Relaxed surfaces of SiAl5Zr2 (P-4m2)

Miller indices refer to the conventional cell with roughly a = 3.9 Å, c = 8.9 Å. A slab's termination, or an adsorbate's site, needn't be the most stable one. Unless it was free, the lattice is the bulk crystal's, which may come from another functional.

A (112) slab (25 Al, 5 Si and 10 Zr atoms), relaxed in r2SCAN:
40
Lattice="5.5309 0 0 0 10.4363 0 0 0 24.4983" pbc="T T F"
Al 1.38 5.006 7.355
Al 1.44 0.074 7.522
Al 2.852 2.37 7.534
Al 5.503 2.37 7.518
Zr 4.15 4.951 7.639
Al 2.749 7.453 7.642
Zr 4.196 10.018 7.563
Si 5.388 7.449 7.761
Al 4.166 3.313 9.847
Zr 1.366 8.622 9.824
Al 2.796 0.811 9.876
Al 5.52 0.819 9.875
Zr 1.4 3.492 9.895
Si 2.775 6.014 9.928
Al 5.523 6.013 9.948
Al 4.138 8.676 9.956
Al 1.374 1.847 12.166
Si 0.002 4.574 12.249
Al 2.755 4.574 12.249
Zr 4.139 7.139 12.238
Al 2.756 9.792 12.249
Al 5.51 9.792 12.249
Zr 4.139 2.008 12.26
Al 1.374 7.301 12.332
Al 4.138 0.471 14.542
Si 2.775 3.133 14.57
Al 5.523 3.134 14.551
Zr 1.4 5.655 14.604
Al 2.796 8.337 14.622
Al 5.52 8.328 14.624
Zr 1.366 0.525 14.674
Al 4.166 5.835 14.651
Si 5.388 1.699 16.737
Al 2.749 1.694 16.856
Zr 4.15 4.196 16.86
Zr 4.196 9.566 16.936
Al 2.852 6.778 16.964
Al 5.503 6.778 16.981
Al 1.44 9.074 16.976
Al 1.38 4.142 17.143

A (101) slab (30 Al, 6 Si and 12 Zr atoms), relaxed in r2SCAN with the first 20 atoms held:
48
Lattice="7.8219 0 0 0 9.6757 0 0 0 25.7317" pbc="T T F"
Al 1.955 4.389 10.987
Al 5.866 4.389 10.987
Al 0 9.43 11.077
Al 3.911 9.43 11.077
Al 1.955 1.676 11.927
Al 5.866 1.676 11.927
Si 0 6.514 11.927
Si 3.911 6.514 11.927
Zr 0 3.753 12.844
Zr 3.911 3.753 12.844
Zr 1.955 8.485 12.797
Zr 5.866 8.485 12.797
Al 0 0.886 13.715
Al 3.911 0.886 13.715
Al 1.955 5.724 13.715
Al 5.866 5.724 13.715
Al 1.955 2.808 14.565
Al 5.866 2.808 14.565
Al 0 7.849 14.654
Al 3.911 7.849 14.654
Al 0 2.044 7.588
Al 2.047 3.339 8.375
Al 5.775 3.339 8.375
Si 0 8.07 8.734
Si 3.911 8.113 8.681
Zr 1.913 0.334 9.139
Zr 5.908 0.334 9.139
Zr 0 5.295 9.221
Zr 3.911 5.363 9.241
Al 3.911 2.424 10.093
Al 0 2.478 10.186
Al 1.961 7.271 10.178
Al 5.861 7.271 10.178
Si 3.911 4.957 15.413
Al 1.966 0.088 15.455
Al 5.856 0.088 15.455
Si 0 5.019 15.54
Zr 0 2.082 16.401
Zr 1.978 6.928 16.43
Zr 5.844 6.928 16.43
Zr 3.911 2.168 16.453
Al 1.809 4.118 17.166
Al 6.013 4.118 17.166
Al 0 8.84 17.297
Al 3.911 8.867 17.299
Al 3.911 5.348 17.94
Al 1.949 0.698 18.017
Al 5.873 0.698 18.017

A (100) slab (15 Al, 3 Si and 6 Zr atoms), relaxed in r2SCAN with the first 8 atoms held:
24
Lattice="3.9109 0 0 0 8.8501 0 0 0 24.7773" pbc="T T F"
Si 0 0 11.411
Zr 1.955 2.154 11.411
Al 0 4.425 11.411
Al 1.955 6.527 11.411
Al 1.955 0 13.366
Al 0 2.324 13.366
Al 1.955 4.425 13.366
Zr 0 6.696 13.366
Al 1.955 6.006 7.384
Zr 1.955 2.1 7.493
Al 0 4.251 7.46
Si 0 0.131 7.72
Zr 0 6.654 9.368
Al 1.955 8.82 9.442
Al 0 2.218 9.453
Al 1.955 4.346 9.477
Al 0 4.457 15.324
Al 1.955 6.558 15.336
Zr 1.955 2.182 15.358
Si 0 8.833 15.375
Al 1.955 8.825 17.176
Al 1.955 4.506 17.321
Zr 0 6.66 17.289
Al 0 2.683 17.389

A (113) slab (60 Al, 12 Si and 24 Zr atoms), relaxed in r2SCAN:
96
Lattice="5.5309 0 0 0 24.2614 0 0 0 27.1054" pbc="T T F"
Zr 1.383 0.652 8.075
Al 4.152 1.172 8.148
Zr 4.142 12.663 8.103
Al 1.378 13.276 8.125
Al 1.258 22.084 8.348
Al 0.08 3.345 8.48
Al 2.721 3.354 8.478
Al 2.841 15.444 8.472
Al 5.487 15.462 8.466
Al 4.169 5.758 8.649
Si 4.034 9.98 8.555
Al 1.4 17.877 8.663
Zr 1.397 5.789 9.076
Zr 4.158 17.886 9.081
Si 2.624 8.231 9.535
Al 5.519 8.156 9.459
Al 2.775 20.281 9.485
Si 5.401 20.337 9.535
Zr 1.39 10.878 9.839
Zr 4.146 23.002 9.816
Al 4.155 11.44 10.545
Al 0.033 13.579 10.55
Al 1.388 23.527 10.466
Al 2.794 1.448 10.556
Al 5.514 1.446 10.557
Al 2.739 13.573 10.557
Al 1.4 3.824 10.985
Al 4.162 15.936 10.985
Zr 4.168 3.977 11.059
Zr 1.397 16.086 11.067
Si 0.025 6.44 11.523
Al 2.77 6.429 11.52
Al 0.007 18.552 11.517
Si 2.79 18.553 11.524
Zr 4.126 8.997 11.925
Zr 1.363 21.119 11.934
Al 1.361 9.038 11.973
Al 4.13 21.172 11.974
Al 0.048 11.607 12.647
Al 2.688 11.617 12.63
Al 2.805 23.734 12.626
Al 5.466 23.741 12.614
Zr 1.386 2.036 13.114
Al 4.152 2.005 13.061
Al 1.387 14.146 13.079
Zr 4.152 14.156 13.114
Al 0.029 4.568 13.553
Si 2.77 4.572 13.552
Si 0.004 16.69 13.553
Al 2.795 16.693 13.553
Zr 1.387 7.106 13.991
Al 4.153 7.116 14.027
Zr 4.152 19.225 13.992
Al 1.387 19.256 14.045
Al 5.454 9.644 14.475
Al 2.813 9.654 14.458
Al 0.04 21.789 14.479
Al 2.701 21.782 14.492
Al 1.365 0.089 15.132
Al 4.127 12.224 15.132
Zr 4.128 0.142 15.172
Zr 1.36 12.265 15.181
Si 0.024 2.709 15.581
Al 2.773 2.709 15.588
Al 0.005 14.832 15.585
Si 2.791 14.821 15.583
Zr 4.162 5.176 16.039
Zr 1.402 17.284 16.046
Al 1.396 5.326 16.121
Al 4.166 17.438 16.121
Al 5.504 7.688 16.549
Al 0.028 19.813 16.55
Al 2.748 19.815 16.549
Al 2.798 7.682 16.556
Al 1.389 9.821 16.56
Al 4.153 21.996 16.639
Zr 4.155 10.384 17.266
Zr 1.38 22.521 17.29
Si 2.636 0.924 17.57
Al 0.01 0.981 17.62
Si 5.389 13.031 17.57
Al 2.754 13.105 17.646
Zr 1.392 3.375 18.025
Zr 4.162 15.473 18.03
Al 4.166 3.385 18.442
Si 1.269 11.282 18.55
Al 1.403 15.504 18.456
Al 0.076 5.818 18.634
Al 2.721 5.8 18.639
Al 2.845 17.916 18.625
Al 5.486 17.907 18.627
Al 4.024 23.439 18.757
Al 4.143 7.985 18.98
Zr 1.377 8.599 19.002
Al 1.386 20.089 18.958
Zr 4.148 20.609 19.031
